Relaxed structures: Im-3m Li(110) on Fd-3m YRh2(110)

9 cells of Li(110) on 2 of YRh2(110), with [1-1-1] along [1-1-2]; the film is strained by +1.5% and +1.5% in the plane and −1.1% along its normal. The learned potential PET-MAD placed the film on the substrate, for up to three pairs of terminations. DFT then relaxed up to 6 Å on each side of the interface, with the rest of the substrate held and the rest of the film rigid, and the same atoms of each slab alone.

The interface (Li45Rh40Y20), relaxed in r2SCAN+rVV10:
105
Lattice="5.2905 7.4819 0 -5.2905 7.4819 0 0 0 35.84" pbc="T T F"
Y 0.007 2.005 6.86
Rh -1.317 4.67 6.937
Rh 1.326 4.676 6.938
Y -2.638 7.344 6.86
Y 2.653 7.344 6.86
Y 0.007 9.487 6.86
Rh -1.317 12.152 6.937
Rh 1.326 12.158 6.938
Rh 0.001 6.596 7.973
Rh -2.643 10.233 7.973
Rh 2.647 10.233 7.973
Rh 0.001 14.078 7.973
Rh -3.964 8.413 9.35
Rh -1.319 8.418 9.348
Rh 1.326 8.413 9.35
Rh 3.972 8.418 9.348
Y 0.003 3.762 9.453
Y -2.642 5.59 9.455
Y 2.648 5.59 9.455
Y 0.003 11.244 9.453
Rh 0 6.547 10.645
Rh -2.645 10.285 10.643
Rh 2.646 10.285 10.643
Rh 0 14.029 10.645
Y 0 1.871 12.015
Rh -1.323 4.676 12.015
Rh 1.323 4.676 12.015
Y -2.645 7.482 12.015
Y 2.645 7.482 12.015
Y 0 9.352 12.015
Rh -1.323 12.158 12.015
Rh 1.323 12.158 12.015
Rh 0 6.547 13.338
Rh -2.645 10.288 13.338
Rh 2.645 10.288 13.338
Rh 0 14.029 13.338
Y -0.001 3.745 14.628
Y 2.655 5.622 14.642
Y -2.643 5.608 14.662
Rh -3.96 8.408 14.661
Rh -1.328 8.405 14.668
Rh 1.317 8.426 14.654
Rh 3.97 8.431 14.683
Y 0.006 11.225 14.651
Rh 0.01 6.51 15.949
Rh -2.639 10.314 15.935
Rh 0.031 13.976 15.941
Rh 2.61 10.341 15.99
Rh 1.371 4.683 17.24
Rh -1.293 12.137 17.234
Y -0.003 1.942 17.251
Rh -1.272 4.649 17.256
Y -2.644 7.359 17.344
Y 2.639 7.459 17.292
Y -0.002 9.394 17.273
Rh 1.335 12.208 17.437
Rh -0.186 14.247 18.532
Rh 0.087 6.622 18.592
Rh -2.598 10.177 18.571
Rh 2.636 10.242 18.651
Li 0.461 3.905 19.468
Li 2.749 5.417 19.474
Li -0.277 11.237 19.533
Li -1.72 5.086 19.646
Li -3.986 8.551 19.918
Li -1.358 8.268 20.001
Li 1.312 8.448 19.958
Li 3.984 8.552 20.044
Li -4.04 5.771 20.11
Li 1.98 10.946 21.536
Li 0.725 6.068 21.554
Li -2.83 10.423 21.59
Li -1.03 12.787 22.02
Li -0.595 3.233 22.1
Li -2.016 6.54 22.217
Li -4.77 7.673 22.276
Li -0.228 9.232 22.293
Li 2.745 8.147 22.371
Li -0.139 1.679 24.488
Li 1.625 4.173 24.488
Li -1.314 5.004 24.488
Li 3.388 6.667 24.488
Li 0.449 7.498 24.488
Li -2.49 8.33 24.488
Li 2.213 9.992 24.488
Li -0.726 10.824 24.488
Li 1.037 13.318 24.488
Li -0.726 3.343 26.886
Li 1.038 5.837 26.886
Li -1.901 6.669 26.886
Li -4.841 7.5 26.886
Li 2.801 8.331 26.886
Li -0.138 9.162 26.886
Li -3.077 9.994 26.886
Li 1.625 11.656 26.886
Li -1.314 12.488 26.886
Li -0.14 1.681 29.232
Li 1.623 4.175 29.232
Li -1.316 5.006 29.232
Li 3.386 6.669 29.232
Li 0.447 7.5 29.232
Li -2.492 8.331 29.232
Li 2.211 9.994 29.232
Li -0.728 10.825 29.232
Li 1.035 13.319 29.232

The strained slab of Im-3m Li(110) alone (Li45), relaxed in r2SCAN+rVV10:
45
Lattice="5.2905 7.4819 0 -5.2905 7.4819 0 0 0 23.04" pbc="T T F"
Li -0.114 1.705 6.779
Li 1.649 4.199 6.779
Li -1.29 5.03 6.779
Li 3.413 6.693 6.779
Li 0.474 7.524 6.779
Li -2.466 8.355 6.779
Li 2.237 10.018 6.779
Li -0.702 10.849 6.779
Li 1.061 13.343 6.779
Li -0.698 3.368 9.123
Li 1.065 5.862 9.123
Li -1.874 6.693 9.123
Li -4.813 7.524 9.123
Li 2.829 8.356 9.123
Li -0.11 9.187 9.123
Li -3.05 10.018 9.123
Li 1.653 11.681 9.123
Li -1.286 12.512 9.123
Li -0.112 1.703 11.517
Li 1.652 4.197 11.517
Li -1.287 5.028 11.517
Li 3.415 6.691 11.517
Li 0.476 7.522 11.517
Li -2.463 8.353 11.517
Li 2.24 10.016 11.517
Li -0.699 10.847 11.517
Li 1.064 13.341 11.517
Li -0.699 3.367 13.915
Li 1.065 5.861 13.915
Li -1.874 6.692 13.915
Li -4.813 7.524 13.915
Li 2.828 8.355 13.915
Li -0.111 9.186 13.915
Li -3.05 10.018 13.915
Li 1.653 11.68 13.915
Li -1.287 12.511 13.915
Li -0.113 1.704 16.261
Li 1.65 4.198 16.261
Li -1.289 5.029 16.261
Li 3.414 6.692 16.261
Li 0.474 7.524 16.261
Li -2.465 8.355 16.261
Li 2.238 10.018 16.261
Li -0.701 10.849 16.261
Li 1.062 13.343 16.261

The interface (Li45Rh40Y20), relaxed in r2SCAN+rVV10:
105
Lattice="5.2905 7.4819 0 -5.2905 7.4819 0 0 0 38.4" pbc="T T F"
Rh -2.637 10.534 7.565
Rh 2.654 10.534 7.565
Y 0.005 3.522 8.516
Y 0.005 11.004 8.516
Y -2.643 5.655 8.664
Y 2.648 5.655 8.664
Rh -3.963 8.404 8.819
Rh -1.321 8.406 8.818
Rh 1.327 8.404 8.819
Rh 3.97 8.406 8.818
Rh 0.001 6.462 9.852
Rh 0.001 13.944 9.852
Rh -2.642 10.249 10.074
Rh 2.648 10.249 10.074
Y 0 1.873 11.321
Rh -1.313 4.658 11.259
Rh 1.312 4.656 11.26
Y -2.646 7.465 11.326
Y 2.644 7.465 11.326
Y 0 9.355 11.321
Rh -1.313 12.14 11.259
Rh 1.312 12.138 11.26
Rh -0.001 6.548 12.558
Rh 0 14.03 12.558
Rh -2.645 10.31 12.661
Rh 2.645 10.31 12.661
Y 0 3.741 13.941
Y -2.645 5.611 13.941
Y 2.645 5.611 13.941
Rh -3.968 8.417 13.941
Rh -1.323 8.417 13.941
Rh 1.323 8.417 13.941
Rh 3.968 8.417 13.941
Y 0 11.223 13.941
Rh -0.002 14.005 15.24
Rh 0.004 6.531 15.255
Rh -2.648 10.265 15.271
Rh 2.648 10.274 15.261
Y 0.004 1.837 16.505
Y 2.645 7.465 16.542
Y 0.002 9.33 16.527
Rh -1.315 4.661 16.585
Rh 1.321 4.656 16.587
Y -2.637 7.461 16.553
Rh -1.32 12.136 16.586
Rh 1.319 12.144 16.583
Rh 2.637 10.24 17.846
Rh -2.629 10.232 17.87
Rh -0.006 14.033 17.927
Rh 0.009 6.555 17.965
Y 0.032 3.599 19.133
Y -2.601 5.653 19.132
Y 2.613 5.674 19.132
Y -0.015 11.141 19.143
Rh -3.944 8.4 19.165
Rh -1.295 8.47 19.214
Rh 1.323 8.469 19.19
Rh 3.982 8.456 19.154
Rh 2.656 10.556 20.444
Rh -2.709 10.484 20.49
Li -0.035 14.206 20.681
Li 0.095 6.706 20.853
Li 0.158 1.737 21.421
Li -2.568 7.89 21.415
Li 2.675 8.172 21.421
Li -0.075 9.467 21.488
Li -1.04 4.271 21.968
Li -1.661 12.223 21.975
Li 1.443 12.205 21.979
Li 1.321 4.861 23.459
Li -2.573 9.633 23.491
Li 2.253 10.158 23.528
Li -4.468 6.937 23.781
Li 0.167 7.913 23.908
Li -1.838 5.733 24.016
Li 3.265 7.142 23.978
Li -0.274 2.335 24.097
Li -0.351 11.515 24.147
Li 0.364 0.684 26.283
Li 2.127 3.178 26.283
Li -0.812 4.009 26.283
Li 3.891 5.672 26.283
Li 0.952 6.503 26.283
Li -1.988 7.335 26.283
Li 2.715 8.997 26.283
Li -0.224 9.829 26.283
Li 1.539 12.323 26.283
Li -0.223 2.348 28.681
Li 1.54 4.842 28.681
Li -1.399 5.673 28.681
Li -4.338 6.505 28.681
Li 3.304 7.336 28.681
Li 0.365 8.168 28.681
Li -2.575 8.999 28.681
Li 2.128 10.661 28.681
Li -0.811 11.493 28.681
Li 0.362 0.686 31.027
Li 2.126 3.18 31.027
Li -0.814 4.011 31.027
Li 3.889 5.673 31.027
Li 0.95 6.505 31.027
Li -1.989 7.336 31.027
Li 2.713 8.999 31.027
Li -0.226 9.83 31.027
Li 1.538 12.324 31.027

The interface (Li45Rh40Y20), relaxed in r2SCAN+rVV10:
105
Lattice="5.2905 7.4819 0 -5.2905 7.4819 0 0 0 38.4" pbc="T T F"
Rh -0.002 6.368 7.602
Rh -2.642 10.477 7.604
Rh 2.648 10.477 7.604
Rh -0.002 13.85 7.602
Y 0.002 3.614 8.522
Y -2.645 5.736 8.523
Y 2.645 5.736 8.523
Y 0.002 11.096 8.522
Rh -3.968 8.417 8.815
Rh -1.326 8.415 8.816
Rh 1.323 8.417 8.815
Rh 3.964 8.415 8.816
Rh 0.003 6.514 10.104
Rh -2.645 10.317 10.106
Rh 2.645 10.317 10.106
Rh 0.003 13.996 10.104
Y -0.001 1.883 11.355
Rh -1.323 4.677 11.372
Rh 1.321 4.674 11.373
Y -2.645 7.467 11.354
Y 2.645 7.467 11.354
Y -0.001 9.365 11.355
Rh -1.323 12.159 11.372
Rh 1.321 12.156 11.373
Rh 0 6.547 12.729
Rh -2.645 10.288 12.729
Rh 2.645 10.288 12.729
Rh 0 14.029 12.729
Y 0 3.741 14.052
Y -2.645 5.611 14.052
Y 2.645 5.611 14.052
Rh -3.968 8.417 14.052
Rh -1.323 8.417 14.052
Rh 1.323 8.417 14.052
Rh 3.968 8.417 14.052
Y 0 11.223 14.052
Rh 0.007 6.561 15.409
Rh -2.643 10.279 15.396
Rh 2.648 10.281 15.409
Rh 0.002 14.04 15.401
Y 0.004 1.863 16.611
Y -2.639 7.498 16.604
Y 2.648 7.514 16.596
Y 0.005 9.347 16.621
Rh -1.315 4.681 16.714
Rh 1.326 4.669 16.709
Rh -1.316 12.155 16.705
Rh 1.326 12.164 16.715
Rh -2.632 10.262 18.05
Rh 0.017 6.56 18.071
Rh 2.65 10.294 18.078
Rh 0.002 14.046 18.052
Y 2.651 5.751 19.135
Y 0.017 3.621 19.195
Y -2.612 5.721 19.17
Y -0.016 11.117 19.202
Rh -3.953 8.401 19.274
Rh -1.311 8.403 19.288
Rh 1.323 8.44 19.298
Rh 3.973 8.432 19.278
Li -2.697 10.206 20.817
Li 0.062 14.041 20.814
Li 2.677 10.362 20.9
Li 0.083 6.427 20.967
Li 0.038 1.542 21.493
Li -2.58 7.701 21.505
Li 2.641 7.824 21.501
Li -0.063 9.079 21.514
Li -1.777 12.377 22.109
Li -2.227 4.952 23.061
Li 0.665 4.097 23.178
Li 0.244 13.318 23.747
Li 1.244 10.063 23.802
Li -0.622 7.426 23.881
Li -3.616 8.358 23.941
Li 4.029 9.077 23.922
Li -1.724 10.461 23.905
Li 2.245 6.608 23.96
Li 1.203 2.453 26.184
Li -1.736 3.284 26.184
Li 2.966 4.947 26.184
Li 0.027 5.778 26.184
Li -2.912 6.609 26.184
Li 4.73 7.441 26.184
Li 1.791 8.272 26.184
Li -1.148 9.103 26.184
Li 0.615 11.597 26.184
Li -1.148 1.623 28.582
Li 0.616 4.117 28.582
Li -2.323 4.948 28.582
Li 2.379 6.611 28.582
Li -0.56 7.442 28.582
Li -3.499 8.274 28.582
Li 1.204 9.936 28.582
Li -1.736 10.768 28.582
Li 0.028 13.261 28.582
Li 1.201 2.454 30.928
Li -1.738 3.286 30.928
Li 2.965 4.948 30.928
Li 0.026 5.78 30.928
Li -2.914 6.611 30.928
Li 4.728 7.442 30.928
Li 1.789 8.274 30.928
Li -1.15 9.105 30.928
Li 0.613 11.599 30.928
